Relaxed structures: Fm-3m Rb2TeCl6(110) on F-43m CdSe(110)

1 cell of Rb2TeCl6(110) on 3 of CdSe(110), with [1-10] along [1-1-2]; the film is strained by +4.3% and +4.3% in the plane and −2.2% along its normal. The learned potential PET-MAD placed the film on the substrate, for up to three pairs of terminations. DFT then relaxed up to 6 Å on each side of the interface, with the rest of the substrate held and the rest of the film rigid, and the same atoms of each slab alone.

The interface (33 Cd, 36 Cl, 12 Rb, 33 Se and 6 Te atoms), relaxed in r2SCAN+rVV10:
120
Lattice="4.3211 6.1109 0 -8.6421 6.1109 0 0 0 57.6" pbc="T T F"
Se -2.155 1.693 6.703
Se -6.476 7.804 6.703
Se -2.155 7.804 6.703
Cd 0.005 0.479 7.435
Cd -4.316 6.59 7.435
Cd 0.005 6.59 7.435
Cd -2.156 3.071 8.928
Cd 2.165 3.071 8.928
Cd -2.156 9.182 8.928
Se -4.318 4.598 9.097
Se 0.003 4.598 9.097
Se -4.318 10.708 9.097
Se -2.156 1.574 11.165
Se -6.477 7.685 11.165
Se -2.156 7.685 11.165
Cd 0.005 0.041 11.254
Cd -4.316 6.152 11.254
Cd 0.005 6.152 11.254
Cd -2.16 3.055 13.36
Cd 2.16 3.055 13.36
Se -4.321 4.583 13.36
Se 0 4.583 13.36
Cd -2.16 9.166 13.36
Se -4.321 10.694 13.36
Cd 0 0 15.52
Se -2.161 1.528 15.52
Cd -4.321 6.111 15.52
Cd 0 6.111 15.52
Se -6.482 7.639 15.52
Se -2.161 7.639 15.52
Cd -2.16 3.055 17.681
Cd 2.16 3.055 17.681
Se -4.321 4.583 17.681
Se 0 4.583 17.681
Cd -2.16 9.166 17.681
Se -4.321 10.694 17.681
Cd 0 0 19.841
Se -2.16 1.528 19.841
Cd -4.321 6.111 19.841
Cd 0 6.111 19.841
Se -6.482 7.639 19.841
Se -2.161 7.639 19.841
Cd -2.16 3.055 22.002
Cd 2.16 3.055 22.002
Se -4.321 4.583 22.002
Se 0 4.583 22.002
Cd -2.16 9.166 22.002
Se -4.321 10.694 22.002
Cd 0.006 0.059 24.115
Cd -4.317 6.127 24.138
Cd -0.003 6.148 24.109
Se -2.174 1.569 24.207
Se -6.462 7.676 24.202
Se -2.164 7.665 24.171
Se 0.057 4.488 26.179
Se -4.341 4.572 26.283
Cd -2.262 9.241 26.324
Se -4.39 10.787 26.276
Cd -2.167 3.09 26.407
Cd -6.403 9.06 26.5
Cd -0.214 6.332 27.956
Cd -4.345 6.348 28.204
Cd -8.347 6.108 28.474
Se -2.193 7.81 28.499
Se 2.139 7.519 28.561
Se -6.433 7.804 28.777
Cl -0.624 4.527 29.943
Cl -4.026 10.39 30.131
Cl -4.291 4.579 30.313
Te -2.339 2.853 30.91
Cl -0.43 1.473 31.729
Rb 1.96 4.25 31.727
Rb -2.836 7.512 31.729
Cl 0.435 7.35 32.072
Cl -2.088 4.194 33.236
Cl -5.74 7.536 33.352
Cl -3.559 10.571 33.47
Rb -0.397 1.55 35.105
Cl 1.851 4.46 35.138
Rb -4.78 4.587 35.175
Cl -2.596 7.617 35.211
Te -4.684 9.086 35.166
Cl -1.518 4.471 36.899
Cl -5.777 7.564 36.914
Cl 0.706 7.56 36.901
Cl -3.68 10.582 36.914
Cl -0.477 1.465 38.663
Te -2.568 2.963 38.661
Cl -4.655 4.468 38.66
Rb 1.728 4.51 38.662
Rb -2.544 7.531 38.663
Cl -1.52 4.471 40.423
Cl -5.776 7.56 40.41
Cl 0.704 7.564 40.422
Cl -3.679 10.582 40.407
Rb -0.384 1.42 42.171
Rb -4.754 4.51 42.17
Cl 1.826 4.468 42.169
Cl -2.637 7.576 42.172
Te -4.729 9.073 42.17
Cl -1.518 4.471 43.915
Cl -5.777 7.564 43.931
Cl 0.706 7.56 43.918
Cl -3.68 10.582 43.931
Cl -0.462 1.501 45.626
Cl -4.666 4.428 45.634
Te -2.565 2.963 45.691
Rb 1.745 4.508 45.673
Rb -2.561 7.536 45.674
Cl -5.763 7.612 47.374
Cl -3.694 10.532 47.379
Cl -1.533 4.425 47.519
Cl 0.74 7.611 47.531
Rb -0.138 1.24 48.957
Rb -5.003 4.691 48.97
Cl 1.833 4.441 49.121
Cl -2.643 7.597 49.114
Te -4.729 9.072 49.253
Cl -5.855 7.49 50.879
Cl -3.606 10.65 50.88

The strained slab of Fm-3m Rb2TeCl6(110) alone (36 Cl, 12 Rb and 6 Te atoms), relaxed in r2SCAN+rVV10:
54
Lattice="4.3211 6.1109 0 -8.6421 6.1109 0 0 0 34.56" pbc="T T F"
Cl -1.568 4.563 6.813
Cl 0.683 7.389 6.832
Te -2.6 2.926 8.45
Cl -0.411 1.601 8.596
Cl -4.767 4.269 8.586
Rb 1.391 4.598 8.724
Rb -2.295 7.36 8.731
Cl -5.666 7.581 10.135
Cl -3.732 10.584 10.213
Cl -1.642 4.448 10.32
Cl 0.774 7.536 10.329
Rb -0.4 1.419 12.033
Rb -4.761 4.502 12.041
Te -4.726 9.066 12.003
Cl 1.778 4.368 12.053
Cl -2.593 7.653 12.069
Cl -1.522 4.454 13.765
Cl -5.782 7.548 13.78
Cl 0.702 7.543 13.768
Cl -3.684 10.566 13.781
Cl -0.481 1.449 15.53
Te -2.572 2.946 15.528
Cl -4.659 4.452 15.527
Rb 1.723 4.494 15.528
Rb -2.549 7.515 15.529
Cl -1.524 4.455 17.289
Cl -5.78 7.543 17.276
Cl 0.7 7.547 17.289
Cl -3.683 10.565 17.273
Rb -0.388 1.404 19.037
Rb -4.758 4.494 19.037
Cl 1.822 4.452 19.035
Cl -2.642 7.56 19.038
Te -4.733 9.057 19.036
Cl -1.522 4.454 20.782
Cl -5.782 7.548 20.797
Cl 0.702 7.543 20.784
Cl -3.684 10.566 20.797
Cl -0.466 1.484 22.492
Cl -4.67 4.412 22.5
Rb 1.74 4.492 22.539
Rb -2.565 7.519 22.54
Te -2.569 2.947 22.558
Cl -5.767 7.596 24.24
Cl -3.698 10.516 24.245
Cl -1.537 4.408 24.385
Cl 0.736 7.595 24.397
Rb -0.142 1.224 25.823
Rb -5.007 4.675 25.836
Cl 1.829 4.425 25.988
Cl -2.647 7.58 25.98
Te -4.733 9.056 26.119
Cl -5.859 7.473 27.746
Cl -3.61 10.634 27.747
